Relaxed point defects in Ag2CdGeSeTe3 (P1)

Each is one defect in a periodic cell, named by the atoms that it adds and removes. Nearby atoms may have rearranged, and its site needn't be the most stable one. Unless it was free, the lattice is the bulk crystal's, which may come from another functional.

Cd in place of one Te atom (Ag12Cd7Ge6Se6Te17, charge -2), loosely relaxed in r2SCAN:
48
Lattice="-9.5243 -3.225 6.1122 -9.5436 3.1767 -6.1667 -0.032 -12.6519 0.0786" pbc="T T T"
Cd -7.878 -8.484 -4.963
Te -7.784 -1.799 -4.725
Se -11.254 -4.607 -4.414
Se -11.34 1.518 -4.379
Ag -9.131 -6.386 -3.602
Ge -6.293 -9.67 -3.173
Ag -9.438 -0.165 -3.164
Ge -12.706 -3.201 -3.108
Ge -6.198 -3.18 -3.138
Ge -12.659 -9.519 -3.011
Te -10.99 -7.873 -1.841
Te -7.859 -4.651 -1.718
Te -7.759 -11.216 -1.57
Te -4.973 -7.935 -1.644
Te -14.271 -4.692 -1.634
Te -11.312 -1.563 -1.626
Te -4.838 -1.605 -1.559
Te -14.278 -10.655 -1.294
Te -17.292 -1.036 -0.987
Cd -9.531 -9.594 -0.127
Ag -12.712 -6.45 -0.101
Ag -0.739 -0.296 -0.087
Ag -0.249 -6.403 0.006
Cd -3.154 -3.249 0.019
Cd -9.609 -3.146 0.002
Ag -13.124 -0.127 -0.026
Ag -6.562 -6.37 0.05
Cd -3.287 -9.207 0.151
Cd -15.677 -2.991 0.198
Ag -6.535 -0.236 0.21
Cd -16.584 -9.103 0.52
Se -8.097 -8.004 1.415
Te -11.085 -11.354 1.479
Te -4.642 -11.301 1.532
Se -14.428 -7.838 1.546
Te -10.938 -5.066 1.538
Te -4.814 -4.874 1.651
Se -8.092 -1.663 1.721
Se -14.096 -1.687 1.855
Ag -6.306 -9.397 2.776
Ge -9.453 -12.719 3.021
Ag -12.754 -9.543 2.965
Ge -9.069 -6.403 3.069
Ag -12.352 -3.39 3.201
Ag -6.159 -2.976 3.244
Te -8.041 -11.009 4.37
Te -11.017 -7.885 4.405
Te -11.055 -14.02 4.655

Cd in place of one Te atom (Ag12Cd7Ge6Se6Te17, charge -4), relaxed in r2SCAN:
48
Lattice="-9.5243 -3.225 6.1122 -9.5436 3.1767 -6.1667 -0.032 -12.6519 0.0786" pbc="T T T"
Te -7.825 -1.786 -4.666
Se -11.234 1.565 -4.554
Se -11.287 -4.589 -4.359
Ag -8.983 -6.557 -3.625
Ge -6.285 -9.685 -3.247
Ag -9.537 -0.064 -3.23
Ge -12.742 -3.153 -3.091
Ge -6.235 -3.158 -3.073
Ge -12.646 -9.678 -2.812
Te -10.923 -7.706 -1.886
Te -5.018 -7.926 -1.661
Te -7.947 -4.66 -1.724
Te -7.821 -11.156 -1.632
Te -14.301 -4.658 -1.618
Te -11.341 -1.52 -1.59
Te -4.895 -1.572 -1.479
Te -17.475 -1.2 -1.055
Te -14.644 -10.797 -0.848
Cd -9.51 -9.413 -0.21
Ag -0.781 -0.063 -0.192
Ag -12.69 -6.385 -0.101
Cd -3.111 -3.186 0.029
Cd -9.611 -3.101 0.04
Ag -0.333 -6.362 0.069
Ag -6.579 -6.297 0.053
Ag -13.112 -0.164 0.143
Cd -3.374 -9.163 0.23
Cd -15.75 -2.98 0.221
Ag -6.616 -12.704 0.303
Cd -16.57 -9.101 0.597
Cd -17.241 -11.751 0.923
Te -11.039 -11.264 1.385
Se -7.976 -8.061 1.42
Te -4.546 -11.345 1.567
Se -14.437 -7.756 1.581
Te -10.892 -5.042 1.596
Te -4.832 -4.793 1.665
Se -8.083 -1.59 1.726
Se -14.111 -1.829 1.926
Ag -6.223 -9.521 2.811
Ag -12.79 -9.606 2.915
Ge -9.441 -12.609 3.004
Ge -9.061 -6.502 3.091
Ag -12.3 -3.478 3.342
Ag -6.223 -2.982 3.335
Te -11.097 -7.929 4.385
Te -8.054 -10.932 4.451
Te -11.159 -13.855 4.556

Cd in place of one Te atom (Ag12Cd7Ge6Se6Te17, charge +1, atomic moments summing to 0.6 μB), loosely relaxed in r2SCAN:
48
Lattice="-9.5243 -3.225 6.1122 -9.5436 3.1767 -6.1667 -0.032 -12.6519 0.0786" pbc="T T T"
Ag -9.519 -3.466 -5.772
Te -7.802 -1.671 -4.629
Te -7.884 -8.039 -4.547
Se -11.214 1.711 -4.493
Se -11.311 -4.672 -4.404
Ag -9.568 -0.026 -3.151
Ge -6.304 -9.565 -3.101
Ag -9.588 -6.318 -3.078
Ge -6.297 -3.22 -3.109
Ge -12.667 -9.532 -3.038
Ge -12.65 -3.201 -3.044
Te -4.81 -1.602 -1.679
Te -7.841 -11.064 -1.62
Te -14.287 -11.01 -1.602
Te -4.915 -7.973 -1.567
Te -14.221 -4.691 -1.61
Te -7.9 -4.631 -1.626
Te -11.26 -1.557 -1.57
Te -11.284 -7.914 -1.539
Cd -9.353 -9.309 -0.042
Ag -6.531 -6.35 -0.047
Cd -15.824 -2.995 -0.037
Ag -6.43 -0.088 0.017
Cd -15.881 -9.394 0.086
Cd -3.165 -9.422 0.094
Ag -12.838 -6.301 0.116
Cd -9.507 -3.037 0.084
Ag -0.114 -0.061 0.059
Ag -12.907 -12.605 0.158
Cd -3.455 -2.866 0.377
Te -10.93 -11.159 1.515
Te -4.683 -11.251 1.607
Se -14.37 -7.823 1.637
Se -7.959 -7.782 1.593
Te -10.93 -4.968 1.554
Te -4.705 -4.995 1.556
Se -14.341 -1.513 1.61
Se -8.011 -1.458 1.642
Ag -12.949 -9.759 2.767
Ag -12.61 -3.197 2.917
Ag -6.348 -9.419 2.951
Ag -6.386 -3.231 3.001
Ge -9.468 -12.731 3.066
Ge -9.505 -6.615 3.087
Cd -10.734 -8.808 4.21
Te -8.05 -11.048 4.51
Te -8.102 -4.851 4.499
Te -11.014 -14.2 4.562

Cd in place of one Te atom (Ag12Cd7Ge6Se6Te17, charge -3, atomic moments summing to 0.6 μB), relaxed in r2SCAN:
48
Lattice="-9.5243 -3.225 6.1122 -9.5436 3.1767 -6.1667 -0.032 -12.6519 0.0786" pbc="T T T"
Te -7.819 -1.779 -4.681
Se -11.287 1.544 -4.456
Se -11.283 -4.596 -4.364
Ag -8.974 -6.493 -3.604
Ge -6.297 -9.675 -3.203
Ag -9.496 -0.086 -3.175
Ge -12.739 -3.17 -3.093
Ge -6.226 -3.168 -3.106
Ge -12.649 -9.565 -2.886
Te -10.915 -7.749 -1.85
Te -7.913 -4.652 -1.721
Te -7.807 -11.157 -1.584
Te -5.007 -7.941 -1.634
Te -14.292 -4.669 -1.611
Te -11.336 -1.535 -1.604
Te -4.878 -1.583 -1.519
Te -14.473 -10.727 -1.104
Te -17.372 -1.114 -1.045
Cd -9.501 -9.448 -0.124
Ag -12.698 -6.412 -0.106
Ag -0.752 -0.184 -0.131
Ag -6.59 -6.331 0.048
Cd -3.14 -3.197 0.04
Cd -9.63 -3.122 0.025
Ag -0.32 -6.363 0.075
Ag -13.1 -0.105 0.076
Cd -3.33 -9.185 0.207
Cd -15.728 -2.988 0.216
Ag -6.581 -12.764 0.282
Cd -16.506 -9.185 0.522
Cd -17.345 -11.763 1.033
Te -11.058 -11.279 1.442
Se -8.028 -7.999 1.476
Te -4.616 -11.296 1.58
Se -14.43 -7.786 1.559
Te -10.934 -5.037 1.582
Te -4.834 -4.833 1.652
Se -8.104 -1.596 1.701
Se -14.108 -1.744 1.88
Ag -12.811 -9.584 2.942
Ag -6.3 -9.478 2.863
Ge -9.463 -12.653 3.027
Ge -9.118 -6.438 3.129
Ag -12.371 -3.402 3.247
Ag -6.231 -2.944 3.218
Te -11.1 -7.921 4.41
Te -8.083 -10.97 4.459
Te -11.111 -13.941 4.621

Cd in place of one Ge atom (Ag12Cd7Ge5Se6Te18, charge -2), loosely relaxed in r2SCAN:
48
Lattice="-9.5243 -3.225 6.1122 -9.5436 3.1767 -6.1667 -0.032 -12.6519 0.0786" pbc="T T T"
Te -7.84 -8.048 -4.571
Te -7.957 -1.623 -4.648
Se -11.23 -4.63 -4.463
Se -11.192 1.712 -4.465
Ge -12.68 -9.559 -3.074
Ge -6.308 -9.534 -3.051
Ag -9.56 -6.321 -3.094
Cd -6.219 -3.255 -3.116
Ge -12.641 -3.215 -3.112
Ag -9.564 0.012 -3.123
Te -14.257 -11.11 -1.682
Te -11.243 -7.96 -1.62
Te -14.213 -4.626 -1.57
Te -11.246 -1.616 -1.583
Te -7.867 -10.999 -1.545
Te -4.925 -7.912 -1.538
Te -7.934 -4.799 -1.503
Te -4.831 -1.469 -1.459
Cd -15.788 -9.447 0.015
Ag -12.852 -6.408 0.023
Cd -9.509 -3.174 0.041
Cd -15.973 -3.059 0.034
Ag -12.924 -12.718 0.123
Cd -9.512 -9.382 0.073
Cd -3.159 -9.363 0.11
Ag -0.22 -6.285 0.103
Cd -3.127 -2.958 0.055
Ag -0.172 -12.688 0.169
Ag -6.515 -12.643 0.221
Ag -6.58 -6.436 0.187
Se -14.243 -8.02 1.491
Te -4.612 -4.952 1.48
Te -10.997 -11.299 1.553
Te -11.109 -4.918 1.589
Se -14.417 -1.519 1.619
Se -8.056 -1.505 1.609
Te -4.681 -11.151 1.689
Se -8.101 -7.881 1.769
Ag -12.74 -9.613 2.942
Ag -6.374 -3.248 2.873
Ge -9.538 -6.424 3.043
Ge -9.443 -12.754 3.08
Ag -12.749 -3.147 3.077
Ag -6.393 -9.482 3.187
Te -11.13 -7.89 4.486
Te -8.093 -4.765 4.457
Te -11.031 -14.188 4.584
Te -8.105 -11.141 4.636

Ge in place of one Se atom (Ag12Cd6Ge7Se5Te18, charge -2), loosely relaxed in r2SCAN:
48
Lattice="-9.5243 -3.225 6.1122 -9.5436 3.1767 -6.1667 -0.032 -12.6519 0.0786" pbc="T T T"
Ag -9.653 -3.2 -6.013
Te -7.872 -8.121 -4.631
Se -11.244 -4.646 -4.468
Te -7.884 -1.72 -4.476
Se -11.268 1.666 -4.488
Ge -6.122 -3.327 -3.236
Ge -12.696 -9.561 -3.054
Ge -6.336 -9.544 -3.066
Ag -9.491 -6.324 -3.146
Ge -12.7 -3.252 -3.108
Ag -9.594 0.02 -3.076
Te -14.332 -11.004 -1.633
Te -11.248 -7.904 -1.629
Te -4.925 -7.912 -1.585
Te -7.831 -4.665 -1.649
Te -11.306 -1.605 -1.579
Te -4.981 -1.561 -1.579
Te -7.901 -10.988 -1.527
Te -14.171 -4.793 -1.523
Cd -9.42 -3.041 -0.041
Cd -3.201 -2.993 -0.003
Ag -12.996 -12.681 0.087
Cd -9.595 -9.391 0.09
Cd -3.17 -9.364 0.09
Ag -6.584 -6.406 0.085
Cd -15.89 -3.197 0.063
Ag -0.203 -0.103 0.056
Ag -6.564 -12.661 0.207
Cd -15.836 -9.293 0.203
Ag -12.752 -6.34 0.211
Ge -14.164 -7.908 1.524
Te -4.665 -4.936 1.474
Te -11.14 -11.229 1.587
Te -4.682 -11.2 1.632
Te -10.939 -4.822 1.589
Se -14.429 -1.537 1.619
Se -8.079 -7.858 1.701
Se -8.027 -1.522 1.654
Ag -6.35 -3.263 2.945
Ge -9.514 -12.737 3.029
Ag -12.751 -9.413 2.998
Ag -12.785 -3.211 3.044
Ag -6.419 -9.503 3.134
Ge -9.463 -6.419 3.055
Te -8.025 -4.827 4.548
Te -11.067 -14.215 4.564
Te -8.108 -11.193 4.583
Te -11.001 -7.869 4.591

Ge in place of one Se atom (Ag12Cd6Ge7Se5Te18, charge -1, atomic moments summing to 0.6 μB), relaxed in r2SCAN:
48
Lattice="-9.5243 -3.225 6.1122 -9.5436 3.1767 -6.1667 -0.032 -12.6519 0.0786" pbc="T T T"
Ag -9.671 -3.195 -6.001
Te -7.883 -8.106 -4.644
Se -11.247 -4.656 -4.458
Te -7.867 -1.723 -4.505
Se -11.275 1.665 -4.489
Ge -6.17 -3.3 -3.182
Ge -12.708 -9.557 -3.074
Ge -6.338 -9.525 -3.091
Ag -9.497 -6.336 -3.147
Ge -12.672 -3.268 -3.098
Ag -9.588 0.021 -3.094
Te -14.326 -11.003 -1.636
Te -7.882 -10.983 -1.55
Te -11.238 -7.936 -1.637
Te -4.922 -7.865 -1.629
Te -7.852 -4.67 -1.632
Te -11.296 -1.622 -1.593
Te -14.193 -4.758 -1.537
Te -4.984 -1.571 -1.546
Cd -9.435 -3.043 -0.006
Cd -3.209 -3.019 0.031
Ag -12.989 -12.696 0.066
Cd -9.571 -9.409 0.084
Cd -3.183 -9.335 0.057
Ag -6.59 -6.409 0.09
Cd -15.893 -3.146 0.063
Ag -0.207 -0.109 0.065
Ag -6.563 -12.642 0.212
Cd -15.837 -9.301 0.179
Ag -12.708 -6.373 0.163
Te -4.662 -4.983 1.51
Te -11.095 -11.282 1.557
Te -4.684 -11.176 1.62
Ge -14.202 -7.894 1.556
Te -10.963 -4.827 1.607
Se -14.416 -1.527 1.622
Se -8.082 -7.862 1.698
Se -8.026 -1.505 1.665
Ag -12.679 -9.428 2.991
Ge -9.465 -6.421 3.049
Ag -6.347 -3.264 2.962
Ge -9.507 -12.751 3.059
Ag -6.423 -9.504 3.13
Ag -12.8 -3.201 3.07
Te -8.042 -4.819 4.538
Te -11.067 -14.215 4.579
Te -8.117 -11.178 4.587
Te -11.003 -7.867 4.592

Ge in place of one Te atom (Ag12Cd6Ge7Se6Te17, charge -2), relaxed in r2SCAN:
48
Lattice="-9.5243 -3.225 6.1122 -9.5436 3.1767 -6.1667 -0.032 -12.6519 0.0786" pbc="T T T"
Ag -9.994 -8.828 -5.356
Te -7.797 -1.773 -4.762
Se -11.274 1.709 -4.573
Se -11.352 -4.692 -4.418
Ag -9.374 -6.88 -3.436
Ag -9.528 -0.05 -3.298
Ge -6.287 -9.534 -3.227
Ge -6.332 -3.276 -3.179
Ge -12.774 -3.226 -3.153
Ge -12.665 -9.558 -3.089
Te -7.979 -4.854 -1.87
Te -7.863 -11.055 -1.712
Te -11.248 -1.637 -1.723
Te -11.276 -7.889 -1.617
Te -4.985 -7.91 -1.611
Te -14.383 -4.603 -1.61
Te -5 -1.692 -1.563
Te -14.141 -10.99 -1.548
Te -17.418 -0.821 -0.752
Cd -9.58 -3.247 -0.078
Cd -9.479 -9.44 -0.048
Ag -12.899 -6.27 0.013
Cd -3.165 -3.177 0.023
Ag -12.807 -0.153 0.049
Ag -6.618 -12.691 0.14
Cd -15.834 -9.45 0.112
Cd -3.264 -9.351 0.058
Ag -0.313 -6.421 0.127
Ag -6.606 -6.317 0.062
Cd -15.756 -2.845 0.175
Ge -17.088 -11.42 1.246
Te -11.007 -11.258 1.556
Te -4.734 -11.253 1.601
Se -8.066 -7.921 1.561
Se -14.34 -7.827 1.623
Te -10.922 -5.045 1.566
Te -4.84 -4.827 1.636
Se -8.125 -1.58 1.581
Se -14.132 -1.586 1.833
Ag -6.468 -9.503 3.008
Ge -9.492 -12.782 3.068
Ag -12.703 -9.536 3.071
Ag -12.599 -3.484 3.096
Ge -9.084 -6.298 3.193
Ag -6.497 -3.054 3.181
Te -10.978 -7.856 4.488
Te -11.095 -14.213 4.587
Te -8.097 -11.175 4.595

Ge in place of one Te atom (Ag12Cd6Ge7Se6Te17, charge -1, atomic moments summing to 0.6 μB), relaxed in r2SCAN:
48
Lattice="-9.5243 -3.225 6.1122 -9.5436 3.1767 -6.1667 -0.032 -12.6519 0.0786" pbc="T T T"
Ag -9.998 -8.906 -5.355
Te -7.812 -1.765 -4.756
Se -11.3 1.681 -4.535
Se -11.359 -4.688 -4.422
Ag -9.302 -6.816 -3.494
Ag -9.525 -0.056 -3.262
Ge -6.24 -9.572 -3.184
Ge -6.332 -3.263 -3.183
Ge -12.683 -9.541 -3.088
Ge -12.779 -3.231 -3.145
Te -7.972 -4.847 -1.867
Te -7.87 -11.036 -1.692
Te -11.204 -7.878 -1.696
Te -11.258 -1.642 -1.718
Te -4.99 -7.901 -1.597
Te -14.374 -4.623 -1.604
Te -4.99 -1.686 -1.576
Te -14.147 -10.969 -1.498
Te -17.294 -0.755 -0.757
Cd -9.614 -3.269 -0.077
Cd -9.481 -9.415 -0.015
Ag -12.889 -6.348 -0.023
Cd -3.18 -3.186 0.018
Ag -6.588 -0.063 0.047
Cd -15.908 -9.372 0.056
Cd -3.271 -9.351 0.066
Ag -0.331 -6.398 0.145
Ag -6.624 -6.328 0.071
Ag -12.8 -0.167 0.056
Cd -15.732 -2.884 0.197
Ge -17.054 -11.503 1.242
Te -11.019 -11.256 1.551
Te -4.754 -11.256 1.596
Se -14.369 -7.857 1.618
Se -8.086 -7.886 1.603
Te -10.97 -5.064 1.564
Te -4.844 -4.843 1.628
Se -8.14 -1.589 1.563
Se -14.105 -1.607 1.846
Ge -9.495 -12.783 3.049
Ag -6.47 -9.497 3.002
Ag -12.716 -9.55 3.07
Ag -12.57 -3.458 3.123
Ag -6.434 -2.987 3.098
Ge -9.144 -6.273 3.215
Te -11.001 -7.866 4.48
Te -11.064 -14.204 4.616
Te -8.145 -11.135 4.574

Ge in place of one Ag atom (Ag11Cd6Ge7Se6Te18, charge +3), loosely relaxed in r2SCAN:
48
Lattice="-9.5243 -3.225 6.1122 -9.5436 3.1767 -6.1667 -0.032 -12.6519 0.0786" pbc="T T T"
Ge -9.587 3.137 -6.13
Te -7.939 -8.06 -4.56
Te -7.851 -1.771 -4.599
Se -11.086 1.792 -4.631
Se -11.286 -4.596 -4.496
Ag -9.523 -0.009 -3.194
Ge -12.634 -9.409 -3.053
Ag -9.657 -6.259 -3.134
Ge -6.293 -3.259 -3.107
Ge -12.667 -3.192 -3.108
Ge -6.324 -9.653 -2.981
Te -7.861 -4.749 -1.65
Te -11.254 -1.555 -1.66
Te -14.112 -11.026 -1.613
Te -4.95 -7.927 -1.591
Te -14.253 -4.653 -1.632
Te -4.935 -1.619 -1.591
Te -7.947 -11.039 -1.509
Te -11.265 -7.853 -1.514
Cd -15.814 -9.378 -0.064
Cd -9.509 -3.094 -0.08
Cd -3.158 -3.099 -0.006
Ag -12.996 -6.372 0.11
Ag -6.489 -6.37 0.114
Ag -0.167 -6.369 0.122
Ag -6.542 -0.101 0.063
Ag -12.875 -12.735 0.151
Cd -3.256 -9.358 0.182
Cd -9.524 -9.349 0.153
Cd -15.775 -3.137 0.173
Te -11.083 -4.885 1.481
Te -11.01 -11.321 1.619
Te -4.739 -11.26 1.599
Te -4.699 -4.864 1.59
Se -8.029 -1.598 1.615
Se -14.417 -7.915 1.67
Se -8.061 -7.741 1.73
Se -14.332 -1.52 1.689
Ge -9.354 -12.77 3.033
Ag -12.729 -9.567 3.02
Ag -6.4 -9.472 3.045
Ge -9.599 -6.403 2.983
Ag -6.345 -3.116 3.039
Ag -12.72 -3.253 3.064
Te -11.035 -7.927 4.513
Te -10.999 -14.264 4.647
Te -8.078 -11.11 4.563
Te -8.043 -4.783 4.58

Ge in place of one Ag atom (Ag11Cd6Ge7Se6Te18, charge +1), relaxed in r2SCAN:
48
Lattice="-9.5243 -3.225 6.1122 -9.5436 3.1767 -6.1667 -0.032 -12.6519 0.0786" pbc="T T T"
Te -7.883 -8.048 -4.564
Te -7.998 -1.624 -4.587
Se -11.291 1.676 -4.52
Se -11.227 -4.651 -4.402
Ge -12.705 -9.556 -3.07
Ge -6.279 -9.503 -3.104
Ag -9.577 -6.362 -3.059
Ge -12.627 -3.23 -3.058
Ge -6.466 -3.074 -3.053
Ag -9.627 0.11 -3.103
Te -7.811 -10.957 -1.563
Te -4.773 -7.834 -1.643
Te -14.21 -4.697 -1.583
Te -7.894 -4.68 -1.582
Te -11.248 -1.589 -1.563
Te -4.935 -1.547 -1.603
Te -14.244 -11.022 -1.539
Te -11.303 -7.955 -1.55
Cd -15.871 -3.094 0.028
Cd -3.229 -3.076 0.036
Cd -15.883 -9.396 0.074
Cd -9.495 -9.385 0.053
Cd -3.085 -9.372 0.113
Ag -12.916 -6.447 0.13
Ag -6.471 -6.36 0.077
Ag -0.201 -6.432 0.125
Cd -9.506 -3.081 0.072
Ag -12.889 -12.687 0.178
Ag -6.545 -12.687 0.176
Ag -0.214 -12.706 0.192
Te -11.053 -4.952 1.535
Te -10.853 -11.395 1.584
Te -4.679 -11.206 1.592
Se -8.023 -7.837 1.649
Te -4.646 -4.946 1.595
Se -14.385 -1.52 1.621
Se -14.585 -7.714 1.724
Se -7.93 -1.602 1.658
Ge -12.726 -9.482 2.655
Ge -9.466 -6.447 2.97
Ag -12.715 -3.197 2.992
Ge -9.334 -12.862 3.119
Ag -6.358 -9.49 3.06
Ag -6.334 -3.268 3.073
Te -11.097 -7.987 4.453
Te -8.134 -4.855 4.547
Te -11.021 -14.237 4.568
Te -8.052 -11.12 4.576

Ge in place of one Ag atom (Ag11Cd6Ge7Se6Te18, charge +2, atomic moments summing to 0.7 μB), relaxed in r2SCAN:
48
Lattice="-9.5243 -3.225 6.1122 -9.5436 3.1767 -6.1667 -0.032 -12.6519 0.0786" pbc="T T T"
Ge -9.612 3.097 -6.107
Te -7.857 -1.75 -4.596
Te -7.873 -8.028 -4.536
Se -11.268 -4.61 -4.485
Se -11.222 1.71 -4.518
Ag -9.538 -0.008 -3.166
Ag -9.644 -6.278 -3.113
Ge -12.662 -3.208 -3.111
Ge -6.297 -3.232 -3.097
Ge -6.303 -9.611 -3.008
Ge -12.686 -9.478 -3.041
Te -14.186 -11.03 -1.567
Te -4.924 -7.929 -1.569
Te -14.242 -4.674 -1.636
Te -7.861 -4.724 -1.634
Te -11.263 -1.576 -1.639
Te -4.922 -1.602 -1.589
Te -7.919 -11.02 -1.54
Te -11.294 -7.886 -1.544
Cd -15.832 -9.358 -0.011
Cd -9.51 -3.086 -0.045
Cd -3.166 -3.095 0.008
Cd -9.522 -9.35 0.098
Ag -12.965 -6.371 0.106
Ag -6.503 -6.372 0.108
Ag -0.174 -6.361 0.125
Cd -15.789 -3.13 0.13
Ag -6.545 -0.086 0.055
Ag -12.878 -12.736 0.158
Cd -3.217 -9.376 0.166
Te -11.049 -4.909 1.498
Te -11.017 -11.271 1.585
Te -4.729 -11.263 1.593
Te -4.685 -4.893 1.57
Se -8.047 -1.555 1.616
Se -14.411 -7.877 1.684
Se -8.052 -7.787 1.7
Se -14.345 -1.532 1.677
Ge -9.402 -12.736 3.031
Ag -12.73 -9.55 3.032
Ag -6.395 -9.493 3.041
Ge -9.533 -6.415 2.989
Ag -6.332 -3.103 2.989
Ag -12.695 -3.252 3.053
Te -11.022 -7.903 4.515
Te -7.984 -4.815 4.507
Te -11.009 -14.215 4.595
Te -8.086 -11.105 4.568

Ge in place of one Cd atom (Ag12Cd5Ge7Se6Te18, charge +2), relaxed in r2SCAN:
48
Lattice="-9.5243 -3.225 6.1122 -9.5436 3.1767 -6.1667 -0.032 -12.6519 0.0786" pbc="T T T"
Ag -9.695 -3.161 -6.027
Te -7.795 -7.959 -4.629
Te -7.864 -1.685 -4.596
Se -11.27 -4.586 -4.458
Se -11.261 1.705 -4.48
Ag -9.571 -6.258 -3.161
Ge -12.664 -9.463 -3.105
Ge -6.207 -9.515 -3.052
Ge -12.664 -3.193 -3.075
Ge -6.408 -3.234 -3.098
Ag -9.58 0.021 -3.127
Te -4.884 -1.671 -1.668
Te -7.846 -10.976 -1.64
Te -11.206 -7.917 -1.61
Te -14.201 -4.695 -1.591
Te -7.905 -4.701 -1.566
Te -11.276 -1.551 -1.58
Te -14.283 -10.953 -1.486
Te -4.919 -7.838 -1.543
Ge -15.872 -9.457 0.045
Ag -12.902 -6.496 0.049
Cd -15.827 -3.068 0.019
Ag -6.499 -0.105 -0.02
Cd -9.423 -9.363 0.056
Cd -3.179 -9.321 0.107
Cd -9.569 -3.074 0.066
Cd -3.122 -3.09 0.052
Ag -0.233 -12.654 0.178
Ag -12.867 -12.633 0.199
Ag -6.515 -6.324 0.186
Se -14.54 -7.991 1.528
Te -11.049 -5.009 1.517
Te -10.91 -11.23 1.599
Te -4.723 -11.235 1.552
Te -4.685 -4.839 1.639
Se -14.345 -1.503 1.62
Se -8.006 -1.534 1.633
Se -8.014 -7.84 1.737
Ag -12.742 -9.564 2.968
Ge -9.468 -6.442 3.047
Ag -12.702 -3.236 2.97
Ge -9.453 -12.83 3.077
Ag -6.364 -9.531 3.1
Ag -6.41 -3.172 3.099
Te -11.049 -7.951 4.493
Te -11.088 -14.204 4.57
Te -8.112 -4.813 4.584
Te -8.004 -11.201 4.691

Ge in place of one Cd atom (Ag12Cd5Ge7Se6Te18, charge +1, atomic moments summing to 0.7 μB), relaxed in r2SCAN:
48
Lattice="-9.5243 -3.225 6.1122 -9.5436 3.1767 -6.1667 -0.032 -12.6519 0.0786" pbc="T T T"
Ag -9.676 -3.188 -6.024
Te -7.817 -8.004 -4.616
Te -7.847 -1.701 -4.578
Se -11.253 -4.614 -4.461
Se -11.223 1.697 -4.499
Ge -12.66 -9.517 -3.106
Ge -6.263 -9.528 -3.055
Ag -9.554 -6.286 -3.144
Ge -12.655 -3.215 -3.092
Ge -6.333 -3.19 -3.057
Ag -9.569 0.01 -3.126
Te -14.267 -11.011 -1.593
Te -7.858 -10.995 -1.596
Te -11.241 -7.926 -1.605
Te -14.21 -4.694 -1.599
Te -7.882 -4.677 -1.582
Te -11.278 -1.576 -1.592
Te -4.878 -1.601 -1.589
Te -4.938 -7.866 -1.549
Cd -15.838 -3.074 0.031
Cd -9.555 -3.08 0.05
Ge -15.818 -9.423 0.06
Cd -9.459 -9.363 0.056
Cd -3.183 -9.331 0.098
Ag -12.899 -6.465 0.069
Cd -3.112 -3.082 0.051
Ag -6.515 -0.076 0.054
Ag -12.906 -12.651 0.154
Ag -0.219 -12.654 0.155
Ag -6.533 -6.334 0.157
Te -11.042 -4.98 1.532
Te -10.989 -11.225 1.563
Te -4.697 -11.23 1.576
Te -4.665 -4.881 1.591
Se -14.365 -1.506 1.625
Se -8.049 -1.521 1.633
Se -14.461 -7.872 1.667
Se -8.028 -7.84 1.72
Ag -12.738 -9.546 3.012
Ge -9.465 -6.437 3.041
Ag -12.709 -3.221 2.986
Ag -6.422 -3.204 3.033
Ge -9.49 -12.78 3.054
Ag -6.373 -9.531 3.098
Te -11.02 -7.937 4.517
Te -11.082 -14.192 4.56
Te -8.046 -11.201 4.622
Te -8.094 -4.814 4.566

Cd in place of one Ag atom (Ag23Cd13Ge12Se12Te36, charge +1), relaxed in r2SCAN:
96
Lattice="-9.5403 -9.551 6.1515 -6.3048 6.234 12.1821 -6.3752 6.3857 -12.2971" pbc="T T T"
Se -8.057 4.89 -10.629
Te -8.073 7.945 -7.764
Cd -12.649 0.168 -6.147
Ag -9.707 3.126 -6.075
Ag -3.348 3.137 -6.049
Te -14.195 -1.675 -4.558
Te -7.845 4.6 -4.636
Se -11.222 1.684 -4.489
Se -4.874 1.704 -4.474
Se -11.218 8.03 -4.525
Ag -9.539 6.324 -3.187
Ge -12.658 -3.268 -3.079
Ag -15.953 0.041 -3.128
Ag -9.549 -0.008 -3.135
Ge -12.644 3.101 -3.149
Ge -6.298 3.109 -3.124
Te -14.202 1.627 -1.652
Te -11.237 4.72 -1.658
Te -11.152 10.993 -1.735
Te -14.243 -4.714 -1.596
Te -11.271 -1.612 -1.613
Te -7.864 1.64 -1.632
Te -4.888 4.74 -1.643
Cd -15.855 -3.07 0.045
Cd -9.489 -3.061 0.041
Cd -15.832 3.255 -0.019
Cd -9.482 3.269 0.008
Ag -12.861 6.219 0.01
Ag -6.499 6.258 0.028
Ag -12.873 -0.081 0.054
Ag -6.54 -0.068 0.069
Cd -0.111 -0.048 0.056
Te -10.995 7.697 1.445
Te -11.024 -4.942 1.539
Te -17.361 1.379 1.468
Te -11.01 1.389 1.488
Te -4.669 1.405 1.503
Se -14.394 -1.512 1.638
Se -14.378 4.801 1.603
Se -8.02 4.823 1.614
Se -8.044 -1.508 1.66
Ag -19.013 3.135 2.906
Ag -12.699 3.105 2.944
Ge -15.786 6.222 2.943
Ag -12.65 9.406 2.918
Ge -9.436 -6.41 3.018
Ag -12.723 -3.205 2.983
Ag -6.362 -3.184 3.01
Ge -15.813 -0.104 2.985
Ge -9.464 -0.095 3.002
Ge -3.109 -0.038 3.03
Ag -6.352 3.137 2.969
Ge -9.441 6.219 2.968
Te -17.342 4.741 4.442
Te -14.389 7.848 4.439
Te -11.089 -7.862 4.502
Te -8.079 -4.784 4.544
Te -17.374 -1.598 4.461
Te -11.029 -1.57 4.486
Te -4.648 -1.549 4.501
Te -14.405 1.511 4.478
Te -8.053 1.528 4.491
Te -11.014 4.75 4.452
Te -8.05 7.856 4.458
Cd -12.647 0.052 6.132
Cd -6.288 0.079 6.143
Ag -16.01 3.026 6.14
Cd -12.631 6.378 6.093
Cd -12.702 -6.234 6.212
Ag -9.69 -3.251 6.202
Cd -18.956 -0.012 6.158
Ag -9.687 3.036 6.152
Ag -3.321 3.084 6.19
Te -14.188 -1.814 7.619
Te -7.812 -1.797 7.633
Te -14.163 4.511 7.588
Te -7.822 4.536 7.583
Se -17.541 1.602 7.726
Se -11.193 1.608 7.749
Se -11.214 -4.69 7.78
Ag -9.537 6.215 9.04
Ge -12.64 -3.29 9.135
Ag -15.875 -0.104 9.085
Ag -9.519 -0.09 9.085
Ge -12.62 3.012 9.09
Ge -6.305 3.025 9.087
Te -14.193 -4.781 10.618
Te -11.22 -1.681 10.626
Te -14.185 1.54 10.583
Te -7.82 1.544 10.606
Te -11.224 4.641 10.595
Cd -15.813 -3.146 12.243
Cd -9.466 3.165 12.217
Ag -12.826 -0.15 12.285
Te -10.978 1.324 13.746
Se -14.345 -1.605 13.866
